Relaxed structures from a DFT study of SiF4 adsorbed on bare Ge(100), with buckled dimers (p(2×2))

They can include metastable forms and reference structures, such as a clean host or a free molecule. Learned potentials proposed many of the starting structures, and made any amorphous part.

A slab (F4Ge56H16Si), relaxed in r2SCAN+rVV10 with the first 32 atoms held:
77
Lattice="11.3135 0 0 0 11.3135 0 0 0 27" pbc="T T F"
H 3.683 0.842 5.007
H 9.322 0.855 5
H 4.815 1.974 5.007
H 10.459 1.992 5
H 0.855 3.665 5
H 6.498 3.683 5.007
H 1.992 4.802 5
H 7.63 4.815 5.007
H 3.665 6.511 5
H 9.34 6.498 5.007
H 4.802 7.649 5
H 10.472 7.63 5.007
H 0.842 9.34 5.007
H 6.511 9.322 5
H 1.974 10.472 5.007
H 7.649 10.459 5
Ge 2.828 0 5.938
Ge 8.485 0 5.938
Ge 0 2.828 5.938
Ge 5.657 2.828 5.938
Ge 2.828 5.657 5.938
Ge 8.485 5.657 5.938
Ge 0 8.485 5.938
Ge 5.657 8.485 5.938
Ge 1.414 1.414 7.353
Ge 7.071 1.414 7.353
Ge 4.243 4.243 7.353
Ge 9.899 4.243 7.353
Ge 1.414 7.071 7.353
Ge 7.071 7.071 7.353
Ge 4.243 9.899 7.353
Ge 9.899 9.899 7.353
Ge 11.306 0.006 8.761
Ge 8.53 2.781 8.759
Ge 2.783 2.876 8.759
Ge 0.007 5.651 8.762
Ge 5.647 5.664 8.76
Ge 2.875 8.437 8.759
Ge 8.439 8.533 8.759
Ge 5.666 11.306 8.76
Ge 4.222 1.439 10.076
Ge 7.091 4.217 10.076
Ge 9.875 7.099 10.08
Ge 1.438 9.871 10.079
Ge 9.921 1.391 10.263
Ge 1.392 4.266 10.263
Ge 4.265 7.048 10.265
Ge 7.048 9.922 10.265
Ge 2.833 0 11.455
Ge 5.657 2.828 11.471
Ge 8.481 5.657 11.456
Ge 0 8.485 11.475
Ge 8.486 -0.001 11.724
Ge 0 2.828 11.717
Ge 2.828 5.658 11.724
Ge 5.657 8.485 11.722
Ge 1.565 1.433 13.038
Ge 9.748 4.223 13.039
Ge 7.107 1.569 13.064
Ge 4.206 4.088 13.064
Ge 7.223 7.097 13.055
Ge 1.451 7.226 13.068
Ge 9.862 9.744 13.067
Ge 4.09 9.873 13.055
Ge 4.965 0.696 13.843
Ge 6.348 4.961 13.843
Ge 10.624 6.353 13.843
Ge 0.689 10.617 13.843
Ge 3.26 2.376 14.659
Ge 8.053 3.281 14.66
Ge 8.922 8.037 14.678
Ge 2.392 8.934 14.678
F 11.042 1.574 16.093
F 0.267 4.074 16.094
Si 11.311 2.824 16.994
F 1.237 2.552 17.898
F 10.072 3.095 17.899

A slab (F4Ge56H16Si), relaxed in r2SCAN+rVV10 with the first 32 atoms held:
77
Lattice="11.3135 0 0 0 11.3135 0 0 0 27" pbc="T T F"
H 3.683 0.842 5.007
H 9.322 0.855 5
H 4.815 1.974 5.007
H 10.459 1.992 5
H 0.855 3.665 5
H 6.498 3.683 5.007
H 1.992 4.802 5
H 7.63 4.815 5.007
H 3.665 6.511 5
H 9.34 6.498 5.007
H 4.802 7.649 5
H 10.472 7.63 5.007
H 0.842 9.34 5.007
H 6.511 9.322 5
H 1.974 10.472 5.007
H 7.649 10.459 5
Ge 2.828 0 5.938
Ge 8.485 0 5.938
Ge 0 2.828 5.938
Ge 5.657 2.828 5.938
Ge 2.828 5.657 5.938
Ge 8.485 5.657 5.938
Ge 0 8.485 5.938
Ge 5.657 8.485 5.938
Ge 1.414 1.414 7.353
Ge 7.071 1.414 7.353
Ge 4.243 4.243 7.353
Ge 9.899 4.243 7.353
Ge 1.414 7.071 7.353
Ge 7.071 7.071 7.353
Ge 4.243 9.899 7.353
Ge 9.899 9.899 7.353
Ge 11.306 0.01 8.76
Ge 8.533 2.782 8.759
Ge 2.781 2.874 8.759
Ge 0.006 5.649 8.762
Ge 5.651 5.664 8.762
Ge 2.876 8.44 8.759
Ge 8.437 8.531 8.759
Ge 5.664 11.304 8.76
Ge 4.218 1.435 10.076
Ge 7.1 4.219 10.079
Ge 9.872 7.096 10.079
Ge 1.44 9.88 10.076
Ge 9.923 1.392 10.264
Ge 1.391 4.265 10.263
Ge 4.266 7.049 10.263
Ge 7.048 9.922 10.265
Ge 2.829 0.001 11.471
Ge 5.657 2.825 11.455
Ge 8.486 5.658 11.475
Ge 0.001 8.49 11.455
Ge 8.486 0 11.722
Ge -0.001 2.829 11.724
Ge 2.829 5.657 11.717
Ge 5.658 8.485 11.724
Ge 4.224 4.092 13.038
Ge 1.433 7.222 13.038
Ge 1.569 1.451 13.064
Ge 7.097 1.567 13.054
Ge 9.744 4.205 13.068
Ge 7.227 7.109 13.068
Ge 9.874 9.747 13.055
Ge 4.088 9.863 13.064
Ge 4.961 0.691 13.843
Ge 6.354 4.968 13.842
Ge 10.617 6.346 13.843
Ge 0.697 10.623 13.843
Ge 3.282 2.397 14.659
Ge 8.037 3.265 14.677
Ge 8.934 8.049 14.677
Ge 2.376 8.917 14.659
F 1.604 5.402 16.094
F 4.103 5.944 16.089
Si 2.856 5.669 16.992
F 3.132 4.426 17.891
F 2.585 6.904 17.902

A slab (F4Ge56H16Si), relaxed in r2SCAN+rVV10 with the first 32 atoms held:
77
Lattice="11.3135 0 0 0 11.3135 0 0 0 27" pbc="T T F"
H 3.683 0.842 5.007
H 9.322 0.855 5
H 4.815 1.974 5.007
H 10.459 1.992 5
H 0.855 3.665 5
H 6.498 3.683 5.007
H 1.992 4.802 5
H 7.63 4.815 5.007
H 3.665 6.511 5
H 9.34 6.498 5.007
H 4.802 7.649 5
H 10.472 7.63 5.007
H 0.842 9.34 5.007
H 6.511 9.322 5
H 1.974 10.472 5.007
H 7.649 10.459 5
Ge 2.828 0 5.938
Ge 8.485 0 5.938
Ge 0 2.828 5.938
Ge 5.657 2.828 5.938
Ge 2.828 5.657 5.938
Ge 8.485 5.657 5.938
Ge 0 8.485 5.938
Ge 5.657 8.485 5.938
Ge 1.414 1.414 7.353
Ge 7.071 1.414 7.353
Ge 4.243 4.243 7.353
Ge 9.899 4.243 7.353
Ge 1.414 7.071 7.353
Ge 7.071 7.071 7.353
Ge 4.243 9.899 7.353
Ge 9.899 9.899 7.353
Ge 11.307 0.007 8.761
Ge 8.532 2.783 8.759
Ge 2.78 2.875 8.759
Ge 0.007 5.647 8.76
Ge 5.649 5.667 8.76
Ge 2.877 8.439 8.759
Ge 8.438 8.53 8.76
Ge 5.663 11.306 8.761
Ge 4.214 1.438 10.079
Ge 7.096 4.222 10.076
Ge 9.874 7.091 10.076
Ge 1.442 9.875 10.079
Ge 9.923 1.392 10.263
Ge 1.391 4.265 10.264
Ge 4.265 7.048 10.265
Ge 7.047 9.922 10.263
Ge 2.828 0 11.474
Ge 5.656 2.833 11.455
Ge 8.485 5.657 11.471
Ge 0 8.481 11.455
Ge 8.485 0 11.717
Ge 0.001 2.828 11.724
Ge 2.828 5.657 11.722
Ge 5.656 8.486 11.724
Ge 7.09 1.566 13.038
Ge 9.881 9.749 13.038
Ge 1.57 1.452 13.068
Ge 4.217 4.091 13.054
Ge 9.745 4.207 13.064
Ge 7.226 7.108 13.064
Ge 1.44 7.224 13.055
Ge 4.087 9.863 13.068
Ge 4.96 0.69 13.842
Ge 6.353 4.967 13.843
Ge 10.617 6.349 13.843
Ge 0.697 10.625 13.842
Ge 3.277 2.393 14.677
Ge 8.032 3.261 14.659
Ge 8.938 8.054 14.66
Ge 2.38 8.922 14.677
F 9.737 0.281 16.089
F 7.235 11.059 16.098
Si 8.488 0.016 16.995
F 8.221 1.259 17.896
F 8.761 10.093 17.901

A slab (F4Ge56H16Si), relaxed in r2SCAN+rVV10 with the first 32 atoms held:
77
Lattice="11.3135 0 0 0 11.3135 0 0 0 27" pbc="T T F"
H 3.683 0.842 5.007
H 9.322 0.855 5
H 4.815 1.974 5.007
H 10.459 1.992 5
H 0.855 3.665 5
H 6.498 3.683 5.007
H 1.992 4.802 5
H 7.63 4.815 5.007
H 3.665 6.511 5
H 9.34 6.498 5.007
H 4.802 7.649 5
H 10.472 7.63 5.007
H 0.842 9.34 5.007
H 6.511 9.322 5
H 1.974 10.472 5.007
H 7.649 10.459 5
Ge 2.828 0 5.938
Ge 8.485 0 5.938
Ge 0 2.828 5.938
Ge 5.657 2.828 5.938
Ge 2.828 5.657 5.938
Ge 8.485 5.657 5.938
Ge 0 8.485 5.938
Ge 5.657 8.485 5.938
Ge 1.414 1.414 7.353
Ge 7.071 1.414 7.353
Ge 4.243 4.243 7.353
Ge 9.899 4.243 7.353
Ge 1.414 7.071 7.353
Ge 7.071 7.071 7.353
Ge 4.243 9.899 7.353
Ge 9.899 9.899 7.353
Ge 11.306 0.006 8.761
Ge 8.53 2.781 8.759
Ge 2.783 2.876 8.759
Ge 0.007 5.651 8.761
Ge 5.647 5.665 8.76
Ge 2.875 8.437 8.759
Ge 8.439 8.533 8.759
Ge 5.666 11.306 8.76
Ge 4.223 1.44 10.076
Ge 7.091 4.218 10.076
Ge 9.875 7.099 10.079
Ge 1.439 9.872 10.079
Ge 9.921 1.391 10.263
Ge 1.392 4.266 10.263
Ge 4.265 7.048 10.265
Ge 7.048 9.922 10.265
Ge 2.833 0.001 11.455
Ge 5.657 2.829 11.471
Ge 8.481 5.657 11.455
Ge 0 8.486 11.474
Ge 8.486 -0.001 11.724
Ge 0 2.828 11.717
Ge 2.827 5.658 11.724
Ge 5.657 8.485 11.722
Ge 1.565 1.433 13.038
Ge 9.748 4.223 13.038
Ge 7.107 1.569 13.064
Ge 4.205 4.088 13.064
Ge 7.223 7.097 13.055
Ge 1.451 7.226 13.067
Ge 9.862 9.744 13.067
Ge 4.09 9.873 13.055
Ge 4.965 0.696 13.843
Ge 6.347 4.961 13.843
Ge 10.623 6.353 13.842
Ge 0.689 10.616 13.843
Ge 3.26 2.376 14.659
Ge 8.052 3.281 14.659
Ge 8.921 8.037 14.677
Ge 2.391 8.933 14.677
F 11.04 1.593 16.087
F 0.275 4.091 16.089
Si 0 2.842 16.989
F 1.237 2.565 17.894
F 10.074 3.119 17.891
